Relaxed structures from a DFT study of Ga on Al's site near the interface of amorphous Al2O3 on amorphous InGaZnO4

They can include metastable forms and reference structures, such as a clean host or a free molecule. Learned potentials proposed many of the starting structures, and made any amorphous part.

A periodic cell (Al51Ga21In20O158Zn20, charge -1, net moment 1 μB), relaxed in r2SCAN:
270
Lattice="11 0 0 0 11 0 0 0 25.6374" pbc="T T T"
O 7.581 9.483 0.205
O 0.293 9.916 0.215
Ga 8.298 3.761 0.308
In 2.565 3.95 0.487
O 5.703 7.179 0.639
Zn 6.973 0.26 0.697
Zn 3.564 0.546 0.692
In 9.419 9.092 1.044
Ga 5.688 5.295 1.074
O 8.959 5.341 1.082
In 3.575 7.514 1.081
O 1.389 7.72 1.126
O 5.838 3.228 1.162
In 10.946 6.144 1.182
O 3.833 5.388 1.294
O 3.077 2.211 1.637
O 9.087 2.671 1.593
Zn 10.99 2.891 1.64
O 3.345 9.806 1.579
O 0.402 0.966 1.724
Zn 1.466 9.646 1.837
O 0.935 4.471 2.17
O 5.811 0.293 2.333
O 8.78 10.62 2.421
O 9.638 7.549 2.527
Ga 5.792 2.124 2.57
O 6.386 5.546 2.852
Zn 8.437 5.822 2.954
Ga 10.356 0.303 3.073
O 4.286 7.692 3.083
Ga 2.83 2.035 3.436
Zn 8.855 2.885 3.502
O 0.388 9.731 3.482
In 4.263 9.877 3.484
O 1.041 6.72 3.688
O 7.164 2.092 3.802
O 4.584 2.687 3.883
Zn 4.978 4.701 3.979
Ga 1.324 4.876 3.972
Ga 10.724 7.984 3.973
O 2.889 0.36 4.128
In 7.365 10.926 4.114
O 9.365 4.562 4.238
Zn 2.861 7.122 4.277
In 6.026 7.318 4.289
O 1.61 3.01 4.353
O 6.023 9.383 4.438
O 10.098 1.477 4.46
O 3.193 5.192 4.564
O 7.929 6.889 4.983
Zn 1.59 10.2 5.031
O 2.949 8.844 5.118
O 8.762 10.063 5.443
Ga 5.688 2.431 5.505
O 6.166 4.231 5.52
Zn 0.112 2.972 5.662
O 10.65 8.136 5.774
O 6.54 0.884 5.911
O 0.84 4.927 5.895
In 8.286 4.981 5.956
O 5.046 6.833 6.12
In 2.775 4.082 6.407
In 9.757 0.558 6.454
O 4.113 2.351 6.588
In 8.646 8.244 6.573
O 0.819 10.767 6.725
Zn 0.273 6.546 6.752
In 3.865 8.305 6.934
O 9.69 2.653 6.997
Zn 2.704 0.949 7.101
O 1.469 2.547 7.178
O 4.116 10.415 7.31
Zn 5.648 5.409 7.362
O 9.389 6.312 7.387
O 1.736 7.695 7.607
In 6.322 10.832 7.656
O 7.405 4.445 7.785
O 7.02 8.826 7.789
Ga 0.798 9.305 7.886
O 4.002 4.532 8.048
O 8.408 0.427 8.103
In 8.062 2.56 8.482
O 6.051 1.88 8.627
Ga 4.391 2.725 8.551
O 10.1 9.06 8.625
In 0.227 3.065 8.807
Zn 8.507 5.53 9.016
O 4.179 8.341 9.049
O 3.296 1.194 9.124
Ga 3.847 10.241 9.217
O 5.938 6.127 9.263
O 1.931 9.785 9.347
O 10.899 1.149 9.586
O 9.401 3.814 9.626
Zn 2.262 7.632 9.575
In 6.301 8.165 9.654
O 5.658 10.407 9.83
In 9.321 10.894 9.937
O 1.744 3.894 9.959
Zn 1.605 0.534 10.12
Ga 9.989 7.903 10.135
O 8.323 7.066 10.242
Ga 4.702 5.283 10.314
O 4.561 3.413 10.385
O 0.506 6.942 10.358
Zn 6.084 1.287 10.545
O 8.039 1.482 10.573
O 3.212 6.411 10.752
Ga 2.892 2.99 11.175
O 9.777 9.374 11.306
In 1.266 5.344 11.531
O 2.185 1.39 11.711
In 9.178 2.825 11.668
O 3.384 9.352 11.826
O 5.45 5.92 12.005
Zn 7.542 6.258 11.963
Ga 4.234 7.505 11.968
O 5.898 8.485 11.969
O 10.998 3.652 12.068
O 5.21 1.22 12.242
Zn 5.024 10.322 12.342
O 8.171 4.521 12.422
O 2.847 4.228 12.516
O 10.135 1.137 12.823
Ga 0.966 1.279 13.069
Ga 9.799 8.926 13.095
O 8.307 7.734 13.222
Ga 2.3 9.124 13.323
Zn 4.356 4.896 13.417
O 0.561 8.291 13.43
O 3.277 7.345 13.507
O 0.58 5.646 13.566
Ga 5.921 2.024 13.693
O 7.773 2.174 13.798
Ga 6.695 8.432 13.765
Ga 10.989 3.974 13.892
O 1.542 10.759 13.929
O 5.867 3.833 14.007
Al 7.74 4.044 14.064
O 6.264 10.189 14.065
O 1.056 2.564 14.359
Al 0.663 6.975 14.632
O 9.491 9.92 14.592
In 9.302 1.054 14.803
O 9.425 3.825 14.89
O 7.465 5.571 15.042
O 3.113 9.223 15.113
O 5.747 7.607 15.228
Al 3.659 7.501 15.321
O 5.319 1.44 15.388
O 4.142 5.691 15.351
O 10.222 7.214 15.6
O 1.984 6.748 15.73
Al 1.953 10.434 15.666
Al 6.193 10.921 15.669
Al 5.837 5.685 15.839
O 3.081 3.399 15.87
Al 8.661 6.465 16.043
Al 9.841 8.956 16.049
Al 1.406 2.525 16.126
Al 2.493 5.05 16.127
O 7.833 0.283 16.237
O 2.249 0.995 16.327
Al 4.603 2.745 16.432
O 0.707 4.26 16.381
O 8.206 8.22 16.367
O 0.47 9.656 16.386
O 10.541 1.867 16.452
Al 9.844 3.565 16.698
O 5.754 4.087 16.781
O 5.54 9.746 16.798
Al 6.526 8.213 16.933
O 8.075 2.782 17.244
O 8.919 5.13 17.209
O 3.968 7.669 17.295
O 6.639 6.387 17.378
Al 7.287 4.294 17.633
O 2.732 10.155 17.712
Al 7.906 1.13 17.788
O 4.301 1.916 17.946
O 2.6 5.226 17.893
Al 4.202 9.312 17.854
O 1.542 2.539 18.117
Al 0.985 9.572 18.101
Al 2.636 1.038 18.17
Al 2.761 6.889 18.359
O 10.287 3.479 18.537
Al 1.132 4.32 18.508
O 1.382 7.936 18.569
O 10.192 9.078 18.58
O 6.49 0.518 18.658
Al 10.893 1.782 18.706
O 6.761 8.5 18.715
O 9.33 0.796 18.771
O 0.096 5.745 18.845
O 0.866 0.186 18.863
Al 7.205 6.781 19.148
Al 9.457 5.032 19.226
O 7.464 4.722 19.34
Al 10.694 7.421 19.276
O 8.937 6.821 19.357
Al 5.12 1.493 19.487
O 4.564 9.335 19.639
Al 9.487 10.286 19.674
Al 6.391 9.958 19.8
O 3.344 0.864 19.909
O 3.467 6.761 19.974
O 1.84 4.269 20.308
O 5.952 6.38 20.348
O 0.436 1.894 20.495
O 5.992 2.787 20.457
O 7.998 10.171 20.526
Al 0.977 0.181 20.748
Al 6.153 4.612 20.781
Al 4.857 7.756 20.762
O 5.577 0.336 20.892
O 2.064 9.738 20.851
O 9.78 4.698 20.953
Al 2.941 5.462 21.035
O 0.121 7.45 21
Al 3.759 10.441 20.97
O 10.445 10.355 21.107
Al 1.305 3.025 21.452
O 6.218 8.763 21.467
O 4.372 4.557 21.61
Al 6.601 1.647 21.824
Al 0.075 5.766 21.822
Al 1.67 8.158 21.777
O 3.631 8.28 22.015
O 8.265 2.334 22.248
O 1.852 6.28 22.164
Al 7.596 9.611 22.152
O 7.187 4.851 22.295
Al 8.867 4.19 22.39
O 2.692 2.454 22.477
O 1.016 0.432 22.561
O 0.469 3.992 22.641
O 3.875 10.937 22.772
Al 4.141 3.367 22.905
Al 10.613 10.227 22.893
O 6.99 0.097 23.018
O 9.063 9.07 23.006
O 5.611 2.399 23.122
O 9.795 5.934 23.094
Al 2.479 0.865 23.314
O 0.764 8.83 23.275
O 5.026 6.434 23.566
Al 4.152 7.907 23.638
Al 6.578 5.756 23.702
Al 9.284 7.453 23.771
Al 5.354 10.827 23.758
Al 8.709 1.724 23.873
O 10 0.532 24.188
O 9.317 3.543 24.19
O 7.58 7.159 24.188
Al 0.1 3.951 24.329
O 5.366 9.118 24.252
O 4.052 3.477 24.67
O 2.834 8.039 24.762
O 2.164 0.56 24.976
Al 5.712 2.648 25.016
Al 1.05 8.383 25.014
O 6.69 4.601 25.082
O 5.203 0.817 25.232
O 7.506 1.958 25.176
O 0.989 5.167 25.213
O 10.268 7.662 25.233
Al 6.568 8.221 25.203
O 0.585 2.587 25.334
Al 0.452 0.752 25.499

A periodic cell (Al51Ga21In20O158Zn20), relaxed in r2SCAN:
270
Lattice="11 0 0 0 11 0 0 0 25.6374" pbc="T T T"
O 7.58 9.485 0.244
O 0.274 9.92 0.245
Ga 8.284 3.744 0.33
In 2.567 3.959 0.509
Zn 6.911 0.248 0.672
Zn 3.551 0.546 0.692
O 5.707 7.185 0.654
Ga 5.695 5.305 1.091
O 8.97 5.323 1.084
In 3.583 7.524 1.089
O 1.393 7.721 1.128
In 9.416 9.097 1.088
O 5.865 3.231 1.186
In 10.95 6.142 1.16
O 3.84 5.396 1.321
O 3.091 2.211 1.64
O 9.072 2.658 1.625
O 3.359 9.807 1.592
Zn 10.977 2.891 1.657
O 0.4 0.969 1.758
Zn 1.483 9.648 1.834
O 0.931 4.474 2.169
O 5.809 0.29 2.329
O 9.673 7.522 2.536
O 8.829 10.566 2.546
Ga 5.827 2.108 2.582
O 6.423 5.561 2.868
Zn 8.469 5.794 2.952
Ga 10.403 0.299 3.141
O 4.362 7.713 3.084
Ga 2.884 2.03 3.44
Zn 8.877 2.849 3.539
O 0.437 9.716 3.492
In 4.329 9.895 3.475
O 1.119 6.717 3.684
O 7.178 2.062 3.841
O 4.632 2.691 3.895
Zn 5.039 4.7 3.997
Ga 1.369 4.875 3.958
Ga 10.784 7.957 3.957
O 2.947 0.365 4.16
O 9.377 4.542 4.249
In 7.467 10.929 4.235
O 1.648 3.009 4.326
Zn 2.939 7.118 4.27
In 6.097 7.346 4.3
O 10.113 1.453 4.538
O 6.083 9.415 4.467
O 3.242 5.184 4.552
O 7.985 6.92 5.019
Zn 1.639 10.168 5.018
O 3.018 8.841 5.105
Ga 5.763 2.424 5.516
O 6.223 4.232 5.543
Zn 0.135 2.92 5.614
O 8.826 10.111 5.633
O 10.72 8.117 5.747
O 0.874 4.903 5.881
O 6.679 0.935 6.015
In 8.331 5.011 5.965
O 5.09 6.815 6.103
In 2.822 4.061 6.361
O 4.168 2.352 6.559
In 9.85 0.53 6.712
Zn 0.361 6.546 6.73
In 8.764 8.247 6.656
O 0.912 10.744 6.72
In 3.951 8.32 6.909
Zn 2.788 0.922 7.02
O 9.74 2.649 7.046
O 1.53 2.523 7.112
O 4.204 10.425 7.273
Zn 5.677 5.392 7.365
O 9.476 6.282 7.375
O 1.829 7.678 7.589
In 6.446 10.844 7.732
O 7.477 4.474 7.803
O 7.062 8.804 7.79
Ga 0.879 9.277 7.873
O 4.008 4.518 8.04
O 8.472 0.441 8.355
In 8.082 2.605 8.527
Ga 4.396 2.724 8.537
O 10.171 8.949 8.486
O 6.068 1.945 8.633
In 0.274 3.061 8.697
Zn 8.565 5.587 9.018
O 4.24 8.357 9.01
O 3.325 1.198 9.066
Ga 3.917 10.263 9.17
O 10.979 1.074 9.306
O 5.974 6.099 9.256
O 2.002 9.791 9.33
O 9.55 3.906 9.622
Zn 2.357 7.697 9.574
In 6.342 8.154 9.636
O 5.699 10.472 9.797
Zn 1.663 0.582 10.019
O 1.673 3.867 10.004
Ga 10.011 7.993 10.084
Ga 4.752 5.269 10.317
O 8.39 7.086 10.257
In 9.4 0.26 10.364
O 4.518 3.409 10.418
O 0.564 7.073 10.391
Zn 6.06 1.365 10.558
O 7.981 1.82 10.609
O 3.247 6.392 10.716
Ga 2.869 3.04 11.227
O 9.804 9.429 11.299
In 1.318 5.427 11.414
In 9.263 3.166 11.632
O 2.162 1.425 11.664
O 5.976 8.392 11.737
O 3.419 9.277 11.839
O 5.433 5.856 12.031
Zn 7.473 6.411 12.038
Ga 4.318 7.484 11.959
O 5.156 1.077 12.212
O 10.143 1.212 12.255
Zn 5.179 10.153 12.307
O 10.976 4.131 12.379
O 8.056 4.606 12.459
O 2.73 4.283 12.587
Ga 0.883 1.17 12.926
Ga 9.832 8.948 13.088
O 8.345 7.787 13.291
Ga 2.279 8.981 13.281
Zn 4.326 4.895 13.434
O 3.307 7.271 13.472
O 0.497 8.115 13.467
O 7.701 2.077 13.637
Ga 5.854 1.882 13.658
O 1.426 10.639 13.775
O 5.757 3.699 13.983
Al 7.576 3.948 14.023
O 6.249 10.147 14.114
Ga 10.87 4.038 14.22
Ga 7.018 8.504 14.316
O 0.576 2.24 14.364
O 10.263 5.788 14.417
O 9.516 10.093 14.5
In 9.275 1.202 14.768
Al 0.364 7.068 14.905
O 9.187 3.472 15.001
O 7.414 5.52 15.005
O 2.954 9.147 15.098
Al 3.585 7.448 15.301
O 5.66 7.555 15.3
O 5.315 1.391 15.398
O 4.097 5.647 15.368
Al 1.825 10.43 15.542
O 1.881 6.626 15.574
Al 8.998 6.109 15.656
Al 6.193 10.893 15.738
O 3.034 3.31 15.755
Al 5.808 5.726 15.861
O 0.695 4.186 15.992
Al 2.452 4.967 16.047
O 10.076 7.528 16.041
Al 1.324 2.445 16.083
O 7.879 8.652 16.061
Al 9.624 9.236 16.145
O 7.852 0.35 16.263
O 2.206 0.949 16.256
Al 4.585 2.735 16.376
O 0.353 9.813 16.362
O 10.495 1.825 16.651
Al 9.623 3.408 16.828
O 5.718 4.096 16.752
O 5.444 9.729 16.832
Al 6.45 8.193 16.987
O 8.911 5.085 17.133
O 3.837 7.642 17.275
O 7.964 2.799 17.413
O 6.602 6.377 17.422
Al 7.219 4.387 17.639
O 2.671 10.169 17.737
O 2.463 5.188 17.816
Al 7.849 1.127 17.858
O 4.269 1.929 17.91
Al 4.101 9.283 17.856
Al 0.919 9.615 18.047
Al 2.616 1.035 18.128
O 1.527 2.565 18.054
Al 2.648 6.849 18.342
O 1.294 7.955 18.48
O 10.097 9.134 18.532
O 10.292 3.505 18.558
O 6.424 0.487 18.656
Al 10.858 1.764 18.659
Al 1.134 4.278 18.665
O 6.77 8.498 18.729
O 9.268 0.826 18.843
O 0.819 0.198 18.86
O 0.106 5.737 18.886
Al 9.444 5.05 19.244
Al 7.192 6.776 19.17
Al 10.652 7.445 19.226
O 8.93 6.826 19.333
O 7.46 4.767 19.354
Al 5.078 1.508 19.47
O 4.526 9.315 19.635
Al 9.442 10.302 19.701
Al 6.347 9.949 19.811
O 3.314 0.885 19.881
O 3.394 6.735 19.942
O 5.968 2.798 20.448
O 1.865 4.232 20.352
O 5.906 6.385 20.35
O 0.435 1.914 20.465
O 7.952 10.175 20.545
Al 0.949 0.193 20.736
Al 4.804 7.755 20.75
Al 6.128 4.623 20.801
O 5.53 0.348 20.89
O 2.049 9.757 20.859
O 9.754 4.716 20.965
O 0.1 7.482 20.963
Al 3.735 10.474 20.951
Al 2.919 5.473 21.076
O 10.423 10.358 21.113
Al 1.282 2.994 21.497
O 6.168 8.767 21.47
O 4.353 4.573 21.642
Al 6.575 1.654 21.825
Al 0.03 5.8 21.817
Al 1.638 8.174 21.775
O 3.586 8.226 22.017
O 1.793 6.281 22.168
Al 7.555 9.606 22.165
O 8.245 2.34 22.258
O 7.171 4.861 22.307
Al 8.853 4.192 22.406
O 2.68 2.453 22.515
O 0.983 0.466 22.553
O 0.422 3.977 22.648
O 3.843 10.922 22.77
Al 4.126 3.374 22.932
Al 10.586 10.242 22.899
O 6.956 0.102 23.016
O 9.033 9.082 23.014
O 5.596 2.409 23.129
O 9.773 5.956 23.1
Al 2.453 0.852 23.325
O 0.741 8.847 23.281
O 5.01 6.433 23.603
Al 4.139 7.907 23.642
Al 6.566 5.762 23.721
Al 9.267 7.47 23.787
Al 5.325 10.829 23.751
Al 8.696 1.73 23.881
O 9.982 0.534 24.203
O 9.3 3.546 24.209
O 7.567 7.168 24.203
Al 0.089 3.938 24.342
O 5.36 9.123 24.258
O 4.052 3.486 24.697
O 2.827 8.061 24.772
O 2.139 0.542 24.987
Al 5.708 2.659 25.028
Al 1.041 8.397 25.02
O 6.684 4.604 25.098
O 5.182 0.822 25.226
O 7.492 1.953 25.186
O 0.995 5.156 25.208
O 10.257 7.673 25.248
Al 6.562 8.231 25.218
O 0.565 2.581 25.358
Al 0.432 0.751 25.524

A periodic cell (Al51Ga21In20O158Zn20), relaxed in r2SCAN:
270
Lattice="11 0 0 0 11 0 0 0 25.6374" pbc="T T T"
O 7.573 9.473 0.216
O 0.284 9.909 0.225
Ga 8.299 3.747 0.301
In 2.568 3.943 0.48
Zn 6.944 0.247 0.67
Zn 3.552 0.538 0.675
O 5.706 7.178 0.653
In 9.413 9.083 1.042
Ga 5.689 5.291 1.069
O 8.961 5.324 1.087
In 3.576 7.505 1.073
O 1.388 7.711 1.13
O 5.838 3.222 1.165
In 10.943 6.136 1.168
O 3.834 5.378 1.305
O 3.076 2.202 1.633
O 9.084 2.659 1.597
Zn 10.988 2.886 1.628
O 3.344 9.805 1.582
O 0.406 0.962 1.727
Zn 1.466 9.638 1.831
O 0.924 4.466 2.177
O 5.819 0.28 2.338
O 8.791 10.595 2.447
O 9.636 7.538 2.53
Ga 5.797 2.112 2.565
O 6.387 5.546 2.858
Zn 8.439 5.808 2.946
Ga 10.364 0.297 3.073
O 4.29 7.689 3.082
Ga 2.835 2.023 3.429
Zn 8.853 2.875 3.498
O 0.396 9.723 3.485
In 4.27 9.873 3.476
O 1.044 6.713 3.703
O 7.163 2.081 3.808
O 4.589 2.675 3.88
Zn 4.977 4.688 3.966
Ga 1.33 4.869 3.968
Ga 10.727 7.979 3.966
O 2.899 0.354 4.135
In 7.37 10.914 4.112
O 9.348 4.55 4.248
Zn 2.865 7.115 4.267
In 6.026 7.313 4.281
O 1.626 3.002 4.361
O 6.023 9.378 4.447
O 10.103 1.463 4.47
O 3.197 5.184 4.56
O 7.92 6.889 4.994
Zn 1.597 10.192 5.023
O 2.952 8.834 5.115
Ga 5.697 2.417 5.496
O 6.163 4.223 5.517
O 8.757 10.057 5.462
Zn 0.113 2.956 5.657
O 10.643 8.124 5.768
O 6.564 0.882 5.92
O 0.839 4.909 5.893
In 8.268 4.981 5.954
O 5.049 6.826 6.114
In 2.777 4.048 6.383
In 9.758 0.547 6.462
O 4.123 2.328 6.58
In 8.651 8.234 6.581
Zn 0.274 6.534 6.732
O 0.814 10.75 6.713
In 3.867 8.295 6.923
O 9.698 2.63 7.002
Zn 2.716 0.935 7.096
O 1.472 2.524 7.171
O 4.123 10.401 7.296
Zn 5.638 5.395 7.359
O 9.389 6.299 7.381
O 1.734 7.686 7.592
In 6.333 10.816 7.65
O 7.407 4.432 7.781
O 7.025 8.809 7.79
Ga 0.797 9.293 7.876
O 3.993 4.513 8.02
O 8.416 0.411 8.113
In 8.065 2.549 8.484
Ga 4.396 2.716 8.543
O 6.058 1.872 8.626
O 10.099 9.05 8.608
In 0.231 3.045 8.804
Zn 8.512 5.514 9.015
O 4.18 8.328 9.033
O 3.311 1.172 9.114
Ga 3.857 10.226 9.204
O 5.925 6.113 9.254
O 1.935 9.768 9.329
O 10.928 1.11 9.532
O 9.407 3.798 9.617
Zn 2.257 7.618 9.56
In 6.292 8.147 9.651
O 5.68 10.387 9.793
O 1.734 3.892 9.947
In 9.338 10.903 9.949
Zn 1.625 0.514 10.117
Ga 9.98 7.897 10.12
O 8.314 7.062 10.22
Ga 4.697 5.278 10.325
O 0.491 6.93 10.331
O 4.549 3.412 10.369
Zn 6.091 1.259 10.537
O 8.046 1.478 10.563
O 3.205 6.411 10.741
Ga 2.885 2.992 11.169
O 9.758 9.368 11.286
In 1.249 5.34 11.524
O 2.18 1.391 11.696
In 9.163 2.82 11.691
O 3.381 9.358 11.809
O 5.896 8.483 11.942
O 5.442 5.922 12
Zn 7.534 6.268 11.963
Ga 4.227 7.506 11.96
O 10.987 3.647 12.067
O 5.21 1.213 12.222
O 8.158 4.53 12.401
Zn 5.003 10.32 12.373
O 2.844 4.237 12.498
O 10.13 1.112 12.789
Ga 0.958 1.271 13.055
Ga 9.794 8.934 13.087
O 8.3 7.745 13.196
Ga 2.293 9.124 13.312
Zn 4.343 4.897 13.425
O 0.551 8.291 13.404
O 0.566 5.654 13.546
O 3.267 7.35 13.492
Ga 5.921 2.025 13.673
O 7.777 2.176 13.751
Ga 6.691 8.432 13.758
Ga 10.993 3.979 13.9
O 1.54 10.757 13.914
O 5.865 3.832 13.985
Al 7.731 4.054 14.048
O 6.249 10.188 14.051
O 1.052 2.555 14.338
Al 0.651 6.98 14.618
O 9.484 9.925 14.581
In 9.298 1.059 14.789
O 9.411 3.817 14.87
O 7.458 5.582 15.021
O 3.114 9.227 15.095
O 5.74 7.612 15.212
O 4.138 5.695 15.338
Al 3.651 7.505 15.313
O 5.315 1.445 15.365
O 10.21 7.221 15.584
O 1.975 6.752 15.71
Al 1.954 10.436 15.657
Al 6.182 10.924 15.658
O 3.076 3.404 15.849
Al 5.833 5.694 15.831
Al 8.65 6.472 16.037
Al 9.835 8.962 16.044
Al 1.402 2.526 16.107
Al 2.476 5.051 16.113
O 7.824 0.291 16.217
O 2.249 1 16.311
O 0.694 4.261 16.328
O 10.535 1.868 16.43
Al 4.599 2.751 16.414
O 8.197 8.23 16.352
O 0.469 9.658 16.369
Al 9.838 3.566 16.682
O 5.754 4.092 16.762
O 5.532 9.749 16.788
Al 6.522 8.22 16.927
O 8.073 2.782 17.232
O 8.914 5.13 17.193
O 3.959 7.669 17.282
O 6.639 6.395 17.363
Al 7.284 4.292 17.622
O 2.728 10.157 17.692
Al 7.903 1.13 17.775
Al 4.195 9.312 17.846
O 4.301 1.922 17.929
O 2.583 5.226 17.877
O 1.535 2.544 18.098
Al 0.98 9.574 18.085
Al 2.635 1.043 18.153
Al 2.753 6.887 18.35
O 10.287 3.482 18.522
Al 1.131 4.318 18.521
O 6.487 0.52 18.648
O 1.378 7.94 18.561
O 10.185 9.079 18.559
Al 10.889 1.782 18.697
O 6.754 8.502 18.708
O 9.328 0.795 18.756
O 0.095 5.745 18.842
O 0.865 0.187 18.851
Al 7.2 6.782 19.14
Al 9.452 5.034 19.215
O 7.459 4.726 19.328
O 8.934 6.823 19.342
Al 10.691 7.423 19.267
Al 5.119 1.5 19.473
O 4.558 9.338 19.631
Al 9.481 10.284 19.66
Al 6.386 9.962 19.792
O 3.344 0.872 19.892
O 3.462 6.756 19.962
O 1.842 4.262 20.305
O 5.95 6.384 20.344
O 0.434 1.893 20.483
O 5.988 2.792 20.451
O 7.994 10.171 20.518
Al 0.972 0.179 20.736
Al 6.151 4.616 20.776
Al 4.85 7.758 20.752
O 5.573 0.341 20.884
O 9.773 4.701 20.944
O 2.067 9.742 20.851
Al 2.938 5.462 21.033
O 0.116 7.454 20.993
Al 3.758 10.455 20.954
O 10.441 10.348 21.094
Al 1.301 3.018 21.448
O 6.207 8.768 21.465
O 4.37 4.562 21.614
Al 6.596 1.651 21.815
Al 0.068 5.767 21.812
Al 1.668 8.156 21.77
O 3.623 8.258 22.014
Al 7.593 9.609 22.143
O 8.263 2.333 22.245
O 1.841 6.273 22.158
O 7.185 4.848 22.293
Al 8.867 4.186 22.383
O 2.688 2.45 22.478
O 1.003 0.434 22.552
O 0.455 3.981 22.634
O 3.87 10.933 22.763
Al 4.138 3.364 22.901
Al 10.607 10.222 22.881
O 6.99 0.097 23.016
O 9.058 9.067 23.001
O 5.608 2.396 23.12
O 9.794 5.929 23.093
Al 2.471 0.856 23.305
O 0.76 8.828 23.274
O 5.025 6.43 23.597
Al 4.147 7.901 23.636
Al 6.579 5.75 23.702
Al 5.35 10.822 23.745
Al 9.282 7.449 23.764
Al 8.7 1.712 23.865
O 9.994 0.524 24.19
O 9.313 3.535 24.195
O 7.581 7.153 24.192
Al 0.097 3.941 24.323
O 5.361 9.116 24.253
O 4.052 3.472 24.67
O 2.83 8.038 24.766
O 2.153 0.544 24.968
Al 5.71 2.645 25.011
Al 1.046 8.38 25.01
O 6.691 4.597 25.087
O 5.198 0.809 25.228
O 7.501 1.951 25.176
O 0.99 5.153 25.213
O 10.264 7.655 25.234
Al 6.561 8.212 25.199
O 0.584 2.58 25.334
Al 0.444 0.744 25.492
